Relaxed structures from a DFT study of CHCC adsorbed on Si-terminated NiSi2(111)

They can include metastable forms and reference structures, such as a clean host or a free molecule. Learned potentials proposed many of the starting structures, and made any amorphous part.

A slab (C3HNi36Si72), relaxed in rev-vdW-DF2 with the first 54 atoms held:
112
Lattice="11.5344 0 0 -5.7672 9.9891 0 0 0 27.5" pbc="T T F"
Si 0 2.22 6
Si 3.845 2.22 6
Si 7.69 2.22 6
Si -1.922 5.55 6
Si 1.922 5.55 6
Si 5.767 5.55 6
Si -3.845 8.879 6
Si 0 8.879 6
Si 3.845 8.879 6
Ni 1.922 1.11 6.785
Ni 5.767 1.11 6.785
Ni 9.612 1.11 6.785
Ni 0 4.44 6.785
Ni 3.845 4.44 6.785
Ni 7.69 4.44 6.785
Ni -1.922 7.769 6.785
Ni 1.922 7.769 6.785
Ni 5.767 7.769 6.785
Si 0 0 7.57
Si 3.845 0 7.57
Si 7.69 0 7.57
Si -1.922 3.33 7.57
Si 1.922 3.33 7.57
Si 5.767 3.33 7.57
Si -3.845 6.659 7.57
Si 0 6.659 7.57
Si 3.845 6.659 7.57
Si 1.922 1.11 9.139
Si 5.767 1.11 9.139
Si 9.612 1.11 9.139
Si 0 4.44 9.139
Si 3.845 4.44 9.139
Si 7.69 4.44 9.139
Si -1.922 7.769 9.139
Si 1.922 7.769 9.139
Si 5.767 7.769 9.139
Ni 0 0 9.924
Ni 3.845 0 9.924
Ni 7.69 0 9.924
Ni -1.922 3.33 9.924
Ni 1.922 3.33 9.924
Ni 5.767 3.33 9.924
Ni -3.845 6.659 9.924
Ni 0 6.659 9.924
Ni 3.845 6.659 9.924
Si 0 2.22 10.709
Si 3.845 2.22 10.709
Si 7.69 2.22 10.709
Si -1.922 5.55 10.709
Si 1.922 5.55 10.709
Si 5.767 5.55 10.709
Si -3.845 8.879 10.709
Si 0 8.879 10.709
Si 3.845 8.879 10.709
Si -1.905 3.318 12.272
Si 1.957 3.314 12.257
Si 5.802 3.336 12.281
Si -3.806 6.647 12.274
Si 0.034 6.636 12.274
Si 3.897 6.632 12.283
Si -5.737 9.957 12.272
Si -1.893 9.974 12.275
Si 1.943 9.965 12.282
Ni 0.037 2.204 13.03
Ni 3.875 2.216 13.049
Ni 7.706 2.208 13.061
Ni -1.887 5.527 13.061
Ni 1.967 5.518 13.053
Ni 5.832 5.549 13.129
Ni 3.878 8.842 13.062
Ni -3.813 8.864 13.061
Ni 0.021 8.85 13.06
Si 1.962 1.095 13.837
Si 5.788 1.09 13.827
Si 9.636 1.085 13.755
Si 0.041 4.421 13.842
Si 1.954 7.736 13.83
Si 3.897 4.429 13.868
Si 7.751 4.411 13.934
Si -1.908 7.734 13.864
Si 5.811 7.774 13.93
Si 0.046 2.19 15.35
Si 3.875 2.217 15.429
Si -1.858 5.536 15.45
Si 1.987 5.489 15.43
Si 0.003 8.823 15.433
Si 7.705 2.207 15.461
Si 5.872 5.554 15.534
Si 3.892 8.81 15.462
Si -3.773 8.855 15.454
Ni 9.592 1.041 15.973
Ni 1.953 1.11 16.143
Ni 5.761 1.078 16.111
Ni 1.944 7.691 16.114
Ni 0.066 4.378 16.15
Ni 3.938 4.433 16.176
Ni -1.878 7.735 16.18
Ni 7.818 4.381 16.282
Ni 5.833 7.822 16.279
Si 1.867 9.901 16.831
Si 1.992 3.312 16.894
Si 5.832 3.279 16.926
Si 0.046 6.6 16.889
Si 3.884 6.652 16.928
Si -1.901 9.973 16.894
Si 0.02 0.192 17.026
Si -1.697 3.168 17.037
Si -3.778 6.639 16.961
C 10.272 1.433 17.922
C 9.206 0.818 18.448
C 8.081 0.171 18.635
H 1.815 9.873 19.559

A slab (C3HNi36Si72), relaxed in rev-vdW-DF2 with the first 54 atoms held:
112
Lattice="11.5344 0 0 -5.7672 9.9891 0 0 0 27.5" pbc="T T F"
Si 0 2.22 6
Si 3.845 2.22 6
Si 7.69 2.22 6
Si -1.922 5.55 6
Si 1.922 5.55 6
Si 5.767 5.55 6
Si -3.845 8.879 6
Si 0 8.879 6
Si 3.845 8.879 6
Ni 1.922 1.11 6.785
Ni 5.767 1.11 6.785
Ni 9.612 1.11 6.785
Ni 0 4.44 6.785
Ni 3.845 4.44 6.785
Ni 7.69 4.44 6.785
Ni -1.922 7.769 6.785
Ni 1.922 7.769 6.785
Ni 5.767 7.769 6.785
Si 0 0 7.57
Si 3.845 0 7.57
Si 7.69 0 7.57
Si -1.922 3.33 7.57
Si 1.922 3.33 7.57
Si 5.767 3.33 7.57
Si -3.845 6.659 7.57
Si 0 6.659 7.57
Si 3.845 6.659 7.57
Si 1.922 1.11 9.139
Si 5.767 1.11 9.139
Si 9.612 1.11 9.139
Si 0 4.44 9.139
Si 3.845 4.44 9.139
Si 7.69 4.44 9.139
Si -1.922 7.769 9.139
Si 1.922 7.769 9.139
Si 5.767 7.769 9.139
Ni 0 0 9.924
Ni 3.845 0 9.924
Ni 7.69 0 9.924
Ni -1.922 3.33 9.924
Ni 1.922 3.33 9.924
Ni 5.767 3.33 9.924
Ni -3.845 6.659 9.924
Ni 0 6.659 9.924
Ni 3.845 6.659 9.924
Si 0 2.22 10.709
Si 3.845 2.22 10.709
Si 7.69 2.22 10.709
Si -1.922 5.55 10.709
Si 1.922 5.55 10.709
Si 5.767 5.55 10.709
Si -3.845 8.879 10.709
Si 0 8.879 10.709
Si 3.845 8.879 10.709
Si -1.892 3.298 12.272
Si 1.951 3.315 12.275
Si 5.787 3.306 12.282
Si -3.828 6.648 12.272
Si 0.034 6.644 12.257
Si 3.879 6.666 12.281
Si -5.729 9.977 12.274
Si -1.889 9.965 12.274
Si 1.974 9.962 12.283
Ni -1.886 5.534 13.03
Ni 1.952 5.546 13.05
Ni 0.032 2.205 13.062
Ni 3.865 2.191 13.06
Ni 7.723 2.183 13.062
Ni 5.783 5.538 13.06
Ni 0.044 8.848 13.053
Ni -3.81 8.857 13.061
Ni 3.91 8.879 13.129
Si 5.798 1.077 13.83
Si 0.039 4.425 13.837
Si 3.865 4.42 13.827
Si 7.713 4.415 13.755
Si -1.881 7.751 13.842
Si 1.936 1.075 13.864
Si 9.656 1.115 13.931
Si 5.828 7.741 13.934
Si 1.974 7.758 13.868
Si 3.847 2.164 15.432
Si -1.877 5.52 15.351
Si 1.952 5.547 15.43
Si 0.063 8.819 15.43
Si 0.071 2.196 15.454
Si 7.736 2.151 15.462
Si 5.781 5.537 15.46
Si -3.781 8.865 15.45
Si 3.949 8.883 15.534
Ni 7.668 4.371 15.972
Ni 5.788 1.032 16.114
Ni 0.03 4.44 16.144
Ni 3.837 4.408 16.111
Ni 1.966 1.075 16.18
Ni -1.858 7.708 16.15
Ni 2.015 7.763 16.176
Ni 9.677 1.162 16.279
Ni 5.894 7.71 16.282
Si 5.711 3.242 16.83
Si 1.943 3.314 16.894
Si 0.068 6.642 16.894
Si 3.909 6.609 16.925
Si -1.877 9.93 16.889
Si 1.961 9.982 16.928
Si -1.904 3.522 17.027
Si -3.621 6.498 17.037
Si -5.701 9.969 16.961
C 8.347 4.763 17.922
C 7.281 4.148 18.449
C 6.155 3.502 18.636
H 5.655 3.219 19.56

A slab (C3HNi36Si72), relaxed in rev-vdW-DF2 with the first 54 atoms held:
112
Lattice="11.5344 0 0 -5.7672 9.9891 0 0 0 27.5" pbc="T T F"
Si 0 2.22 6
Si 3.845 2.22 6
Si 7.69 2.22 6
Si -1.922 5.55 6
Si 1.922 5.55 6
Si 5.767 5.55 6
Si -3.845 8.879 6
Si 0 8.879 6
Si 3.845 8.879 6
Ni 1.922 1.11 6.785
Ni 5.767 1.11 6.785
Ni 9.612 1.11 6.785
Ni 0 4.44 6.785
Ni 3.845 4.44 6.785
Ni 7.69 4.44 6.785
Ni -1.922 7.769 6.785
Ni 1.922 7.769 6.785
Ni 5.767 7.769 6.785
Si 0 0 7.57
Si 3.845 0 7.57
Si 7.69 0 7.57
Si -1.922 3.33 7.57
Si 1.922 3.33 7.57
Si 5.767 3.33 7.57
Si -3.845 6.659 7.57
Si 0 6.659 7.57
Si 3.845 6.659 7.57
Si 1.922 1.11 9.139
Si 5.767 1.11 9.139
Si 9.612 1.11 9.139
Si 0 4.44 9.139
Si 3.845 4.44 9.139
Si 7.69 4.44 9.139
Si -1.922 7.769 9.139
Si 1.922 7.769 9.139
Si 5.767 7.769 9.139
Ni 0 0 9.924
Ni 3.845 0 9.924
Ni 7.69 0 9.924
Ni -1.922 3.33 9.924
Ni 1.922 3.33 9.924
Ni 5.767 3.33 9.924
Ni -3.845 6.659 9.924
Ni 0 6.659 9.924
Ni 3.845 6.659 9.924
Si 0 2.22 10.709
Si 3.845 2.22 10.709
Si 7.69 2.22 10.709
Si -1.922 5.55 10.709
Si 1.922 5.55 10.709
Si 5.767 5.55 10.709
Si -3.845 8.879 10.709
Si 0 8.879 10.709
Si 3.845 8.879 10.709
Si -1.898 3.311 12.271
Si 1.957 3.322 12.274
Si 5.807 3.309 12.275
Si 0.034 6.647 12.272
Si 7.699 6.627 12.261
Si 3.869 6.659 12.288
Si -5.741 9.973 12.275
Si -1.884 9.966 12.269
Si 1.959 9.974 12.281
Ni 3.889 2.203 13.038
Ni -1.903 5.537 13.036
Ni -3.811 8.833 13.024
Ni 0.023 2.208 13.056
Ni 7.74 2.198 13.092
Ni 1.954 5.537 13.068
Ni 5.775 5.523 13.078
Ni 0.035 8.862 13.065
Ni 3.884 8.893 13.107
Si 1.961 1.079 13.765
Si 0.025 4.427 13.821
Si 7.711 4.428 13.848
Si -1.881 7.743 13.838
Si 5.803 1.093 13.855
Si 9.657 1.106 13.95
Si 3.854 4.402 13.891
Si 5.797 7.743 13.867
Si 1.96 7.755 13.867
Si 0.079 2.195 15.418
Si 3.91 2.162 15.432
Si -1.903 5.531 15.398
Si -3.747 8.78 15.377
Si 0.069 8.844 15.449
Si 7.763 2.19 15.486
Si 1.962 5.515 15.473
Si 5.749 5.498 15.463
Si 3.917 8.887 15.512
Ni 1.994 1.01 16.008
Ni 0.021 4.424 16.096
Ni 7.688 4.431 16.146
Ni 5.839 1.072 16.16
Ni 3.824 4.355 16.218
Ni -1.844 7.721 16.156
Ni 2 7.746 16.169
Ni 5.817 7.712 16.179
Ni 9.71 1.146 16.337
Si 5.777 3.29 16.902
Si -1.912 3.399 16.892
Si -3.788 6.643 16.884
Si 0.06 6.623 16.875
Si 3.885 6.591 16.936
Si -5.605 9.872 16.92
Si -1.893 9.959 16.879
Si 1.952 9.95 16.936
Si 1.896 3.195 16.981
C -0.609 1.095 18.066
C 0.158 1.996 18.599
C 1.105 2.925 18.697
H 1.372 3.51 19.579
